Relaxed structures from a DFT study of CH3CH adsorbed on Rh(211)

They can include metastable forms and reference structures, such as a clean host or a free molecule. Learned potentials proposed many of the starting structures, and made any amorphous part.

A slab (C2H4Rh72), relaxed in rev-vdW-DF2 with the first 36 atoms held:
78
Lattice="10.4379 0 0 -2.0876 10.227 0 0 0 25" pbc="T T F"
Rh 9.394 0.852 6
Rh 7.307 2.557 6
Rh 5.219 4.261 6
Rh 3.131 5.966 6
Rh 1.044 7.67 6
Rh -1.044 9.375 6
Rh 3.479 0 6.778
Rh 1.392 1.704 6.778
Rh -0.696 3.409 6.778
Rh 7.654 5.114 6.778
Rh 5.567 6.818 6.778
Rh 3.479 8.523 6.778
Rh 5.915 0.852 7.556
Rh 3.827 2.557 7.556
Rh 1.74 4.261 7.556
Rh -0.348 5.966 7.556
Rh 8.002 7.67 7.556
Rh 5.915 9.375 7.556
Rh 0 0 8.334
Rh 8.35 1.704 8.334
Rh 6.263 3.409 8.334
Rh 4.175 5.114 8.334
Rh 2.088 6.818 8.334
Rh 0 8.523 8.334
Rh 2.436 0.852 9.112
Rh 0.348 2.557 9.112
Rh 8.698 4.261 9.112
Rh 6.611 5.966 9.112
Rh 4.523 7.67 9.112
Rh 2.436 9.375 9.112
Rh 6.959 0 9.89
Rh 4.871 1.704 9.89
Rh 2.783 3.409 9.89
Rh 0.696 5.114 9.89
Rh -1.392 6.818 9.89
Rh 6.959 8.523 9.89
Rh 9.383 0.838 10.659
Rh 7.294 2.546 10.654
Rh 5.206 4.247 10.656
Rh 3.12 5.952 10.659
Rh 1.033 7.655 10.656
Rh -1.052 9.361 10.654
Rh 1.373 1.676 11.4
Rh 9.718 3.385 11.4
Rh 7.633 5.093 11.399
Rh 5.551 6.794 11.398
Rh 3.459 8.502 11.398
Rh 1.376 10.202 11.399
Rh 5.916 0.859 12.171
Rh 3.829 2.55 12.182
Rh 1.737 4.257 12.177
Rh -0.355 5.966 12.182
Rh 8.008 7.673 12.171
Rh 5.915 9.375 12.178
Rh 8.338 1.701 13.034
Rh 6.261 3.408 13.039
Rh 4.174 5.11 13.045
Rh 2.085 6.816 13.045
Rh 0 8.521 13.039
Rh 8.349 10.215 13.034
Rh 2.432 0.842 13.698
Rh 0.341 2.548 13.696
Rh 8.69 4.255 13.698
Rh 6.602 5.965 13.703
Rh 4.499 7.64 13.683
Rh 2.437 9.366 13.703
Rh 4.847 1.658 14.415
Rh 2.747 3.364 14.414
Rh 0.659 5.069 14.414
Rh 9.005 6.785 14.415
Rh 6.902 8.507 14.491
Rh 4.867 10.168 14.492
H 9.593 1.108 15.983
C 6.133 9.642 15.981
C 9.062 0.445 16.682
H 5.585 8.966 16.669
H 8.431 1.071 17.339
H 7.725 10.18 17.327

A slab (C2H4Rh72), relaxed in rev-vdW-DF2 with the first 36 atoms held:
78
Lattice="10.4379 0 0 -2.0876 10.227 0 0 0 25" pbc="T T F"
Rh 9.394 0.852 6
Rh 7.307 2.557 6
Rh 5.219 4.261 6
Rh 3.131 5.966 6
Rh 1.044 7.67 6
Rh -1.044 9.375 6
Rh 3.479 0 6.778
Rh 1.392 1.704 6.778
Rh -0.696 3.409 6.778
Rh 7.654 5.114 6.778
Rh 5.567 6.818 6.778
Rh 3.479 8.523 6.778
Rh 5.915 0.852 7.556
Rh 3.827 2.557 7.556
Rh 1.74 4.261 7.556
Rh -0.348 5.966 7.556
Rh 8.002 7.67 7.556
Rh 5.915 9.375 7.556
Rh 0 0 8.334
Rh 8.35 1.704 8.334
Rh 6.263 3.409 8.334
Rh 4.175 5.114 8.334
Rh 2.088 6.818 8.334
Rh 0 8.523 8.334
Rh 2.436 0.852 9.112
Rh 0.348 2.557 9.112
Rh 8.698 4.261 9.112
Rh 6.611 5.966 9.112
Rh 4.523 7.67 9.112
Rh 2.436 9.375 9.112
Rh 6.959 0 9.89
Rh 4.871 1.704 9.89
Rh 2.783 3.409 9.89
Rh 0.696 5.114 9.89
Rh -1.392 6.818 9.89
Rh 6.959 8.523 9.89
Rh 9.386 0.838 10.654
Rh 7.296 2.544 10.66
Rh 5.207 4.25 10.654
Rh 3.119 5.951 10.657
Rh 1.032 7.656 10.659
Rh -1.055 9.359 10.657
Rh 1.375 1.679 11.399
Rh 9.724 3.381 11.399
Rh 7.631 5.09 11.399
Rh 5.545 6.796 11.399
Rh 3.463 8.498 11.396
Rh 1.371 10.206 11.396
Rh 5.915 0.852 12.178
Rh 3.828 2.563 12.171
Rh 1.74 4.255 12.181
Rh -0.352 5.961 12.177
Rh 7.996 7.67 12.181
Rh 5.92 9.377 12.171
Rh 8.349 1.693 13.034
Rh 6.252 3.405 13.034
Rh 4.173 5.112 13.039
Rh 2.086 6.814 13.046
Rh -0.003 8.52 13.046
Rh 8.349 10.225 13.039
Rh 2.434 0.842 13.702
Rh 0.343 2.546 13.697
Rh 8.69 4.251 13.695
Rh 6.601 5.959 13.697
Rh 4.513 7.666 13.702
Rh 2.41 9.344 13.681
Rh 2.759 3.361 14.415
Rh 0.658 5.068 14.414
Rh 9.009 6.772 14.414
Rh 6.917 8.489 14.415
Rh 4.866 1.648 14.487
Rh 4.817 10.211 14.487
C 6.2 1.202 15.943
H 6.892 2.049 16.11
H 2.906 9.951 17.006
C 5.677 0.562 17.2
H 6.516 0.187 17.816
H 5.142 1.308 17.815

A slab (C2H4Rh72), relaxed in rev-vdW-DF2 with the first 36 atoms held:
78
Lattice="10.4379 0 0 -2.0876 10.227 0 0 0 25" pbc="T T F"
Rh 9.394 0.852 6
Rh 7.307 2.557 6
Rh 5.219 4.261 6
Rh 3.131 5.966 6
Rh 1.044 7.67 6
Rh -1.044 9.375 6
Rh 3.479 0 6.778
Rh 1.392 1.704 6.778
Rh -0.696 3.409 6.778
Rh 7.654 5.114 6.778
Rh 5.567 6.818 6.778
Rh 3.479 8.523 6.778
Rh 5.915 0.852 7.556
Rh 3.827 2.557 7.556
Rh 1.74 4.261 7.556
Rh -0.348 5.966 7.556
Rh 8.002 7.67 7.556
Rh 5.915 9.375 7.556
Rh 0 0 8.334
Rh 8.35 1.704 8.334
Rh 6.263 3.409 8.334
Rh 4.175 5.114 8.334
Rh 2.088 6.818 8.334
Rh 0 8.523 8.334
Rh 2.436 0.852 9.112
Rh 0.348 2.557 9.112
Rh 8.698 4.261 9.112
Rh 6.611 5.966 9.112
Rh 4.523 7.67 9.112
Rh 2.436 9.375 9.112
Rh 6.959 0 9.89
Rh 4.871 1.704 9.89
Rh 2.783 3.409 9.89
Rh 0.696 5.114 9.89
Rh -1.392 6.818 9.89
Rh 6.959 8.523 9.89
Rh 9.383 0.839 10.659
Rh 7.294 2.546 10.654
Rh 5.206 4.247 10.657
Rh 3.12 5.952 10.659
Rh 1.032 7.655 10.657
Rh -1.052 9.361 10.654
Rh 1.373 1.677 11.399
Rh 9.719 3.385 11.399
Rh 7.633 5.092 11.399
Rh 5.55 6.794 11.396
Rh 3.459 8.501 11.396
Rh 1.375 10.201 11.399
Rh 5.916 0.858 12.171
Rh 3.828 2.55 12.181
Rh 1.735 4.256 12.177
Rh -0.355 5.965 12.181
Rh 8.008 7.672 12.171
Rh 5.915 9.375 12.178
Rh 8.339 1.7 13.034
Rh 6.261 3.407 13.039
Rh 4.173 5.11 13.047
Rh 2.084 6.815 13.047
Rh -0.001 8.52 13.039
Rh 8.349 10.216 13.034
Rh 2.431 0.842 13.697
Rh 0.34 2.546 13.695
Rh 8.689 4.254 13.697
Rh 6.601 5.961 13.702
Rh 4.498 7.64 13.681
Rh 2.433 9.364 13.702
Rh 4.846 1.657 14.415
Rh 2.746 3.364 14.414
Rh 0.659 5.068 14.414
Rh 9.004 6.784 14.415
Rh 6.904 8.507 14.486
Rh 4.867 10.17 14.486
C 6.207 9.733 15.939
H 8.987 0.354 16.099
H 5.007 8.26 17.016
C 5.691 9.1 17.203
H 6.532 8.73 17.816
H 5.157 9.849 17.815

A slab (C2H4Rh72), relaxed in rev-vdW-DF2 with the first 36 atoms held:
78
Lattice="10.4379 0 0 -2.0876 10.227 0 0 0 25" pbc="T T F"
Rh 9.394 0.852 6
Rh 7.307 2.557 6
Rh 5.219 4.261 6
Rh 3.131 5.966 6
Rh 1.044 7.67 6
Rh -1.044 9.375 6
Rh 3.479 0 6.778
Rh 1.392 1.704 6.778
Rh -0.696 3.409 6.778
Rh 7.654 5.114 6.778
Rh 5.567 6.818 6.778
Rh 3.479 8.523 6.778
Rh 5.915 0.852 7.556
Rh 3.827 2.557 7.556
Rh 1.74 4.261 7.556
Rh -0.348 5.966 7.556
Rh 8.002 7.67 7.556
Rh 5.915 9.375 7.556
Rh 0 0 8.334
Rh 8.35 1.704 8.334
Rh 6.263 3.409 8.334
Rh 4.175 5.114 8.334
Rh 2.088 6.818 8.334
Rh 0 8.523 8.334
Rh 2.436 0.852 9.112
Rh 0.348 2.557 9.112
Rh 8.698 4.261 9.112
Rh 6.611 5.966 9.112
Rh 4.523 7.67 9.112
Rh 2.436 9.375 9.112
Rh 6.959 0 9.89
Rh 4.871 1.704 9.89
Rh 2.783 3.409 9.89
Rh 0.696 5.114 9.89
Rh -1.392 6.818 9.89
Rh 6.959 8.523 9.89
Rh 9.38 0.835 10.662
Rh 7.294 2.543 10.66
Rh 5.21 4.251 10.66
Rh 3.121 5.953 10.659
Rh 1.032 7.659 10.657
Rh -1.052 9.365 10.656
Rh 1.375 1.684 11.394
Rh 9.722 3.385 11.391
Rh 7.634 5.097 11.41
Rh 5.553 6.797 11.406
Rh 3.465 8.499 11.393
Rh 1.374 10.208 11.394
Rh 5.917 0.847 12.183
Rh 3.827 2.559 12.18
Rh 1.737 4.261 12.178
Rh -0.362 5.962 12.168
Rh 8.016 7.665 12.163
Rh 5.93 9.36 12.209
Rh 8.35 1.696 13.039
Rh 6.264 3.413 13.049
Rh 4.177 5.116 13.048
Rh 2.071 6.815 13.036
Rh -0.009 8.523 13.038
Rh -2.084 10.222 13.035
Rh 2.427 0.85 13.697
Rh 0.344 2.547 13.696
Rh 8.708 4.222 13.683
Rh 4.467 7.672 13.687
Rh 2.415 9.371 13.692
Rh 6.581 5.935 13.781
Rh 4.832 1.666 14.417
Rh 2.747 3.368 14.417
Rh 0.659 5.073 14.415
Rh 6.89 8.502 14.444
Rh 4.812 10.195 14.419
Rh 9.047 6.753 14.491
C 7.327 6.724 15.539
H 7.061 7.833 16.04
H 7.332 4.789 16.517
C 7.102 5.839 16.748
H 6.052 5.901 17.081
H 7.743 6.161 17.588

A slab (C2H4Rh72), relaxed in rev-vdW-DF2 with the first 36 atoms held:
78
Lattice="10.4379 0 0 -2.0876 10.227 0 0 0 25" pbc="T T F"
Rh 9.394 0.852 6
Rh 7.307 2.557 6
Rh 5.219 4.261 6
Rh 3.131 5.966 6
Rh 1.044 7.67 6
Rh -1.044 9.375 6
Rh 3.479 0 6.778
Rh 1.392 1.704 6.778
Rh -0.696 3.409 6.778
Rh 7.654 5.114 6.778
Rh 5.567 6.818 6.778
Rh 3.479 8.523 6.778
Rh 5.915 0.852 7.556
Rh 3.827 2.557 7.556
Rh 1.74 4.261 7.556
Rh -0.348 5.966 7.556
Rh 8.002 7.67 7.556
Rh 5.915 9.375 7.556
Rh 0 0 8.334
Rh 8.35 1.704 8.334
Rh 6.263 3.409 8.334
Rh 4.175 5.114 8.334
Rh 2.088 6.818 8.334
Rh 0 8.523 8.334
Rh 2.436 0.852 9.112
Rh 0.348 2.557 9.112
Rh 8.698 4.261 9.112
Rh 6.611 5.966 9.112
Rh 4.523 7.67 9.112
Rh 2.436 9.375 9.112
Rh 6.959 0 9.89
Rh 4.871 1.704 9.89
Rh 2.783 3.409 9.89
Rh 0.696 5.114 9.89
Rh -1.392 6.818 9.89
Rh 6.959 8.523 9.89
Rh 5.212 4.25 10.645
Rh -1.054 9.364 10.648
Rh 9.38 0.837 10.658
Rh 7.295 2.54 10.658
Rh 3.115 5.953 10.659
Rh 1.035 7.652 10.657
Rh 1.373 1.684 11.394
Rh 9.721 3.384 11.405
Rh 7.641 5.091 11.395
Rh 5.546 6.795 11.391
Rh 3.444 8.478 11.415
Rh 1.375 10.202 11.39
Rh 5.914 0.846 12.176
Rh 3.831 2.561 12.172
Rh 1.741 4.26 12.177
Rh -0.345 5.967 12.179
Rh 8.005 7.671 12.172
Rh 5.908 9.371 12.178
Rh 8.351 1.706 13.035
Rh 6.249 3.41 13.032
Rh 4.183 5.118 13.018
Rh 0.002 8.531 13.012
Rh -2.084 10.216 13.036
Rh 2.094 6.837 13.24
Rh 2.425 0.846 13.691
Rh 0.34 2.527 13.703
Rh 8.666 4.247 13.705
Rh 6.61 5.954 13.691
Rh 4.547 7.672 13.706
Rh 2.435 9.402 13.7
Rh 4.839 1.673 14.415
Rh 2.757 3.343 14.41
Rh 0.653 5.052 14.415
Rh 8.993 6.783 14.415
Rh 6.935 8.484 14.414
Rh 4.848 10.198 14.42
C 1.91 6.428 15.242
H 2.836 5.946 15.612
H 0.395 7.857 15.925
C 1.347 7.396 16.247
H 2.065 8.221 16.429
H 1.185 6.891 17.216
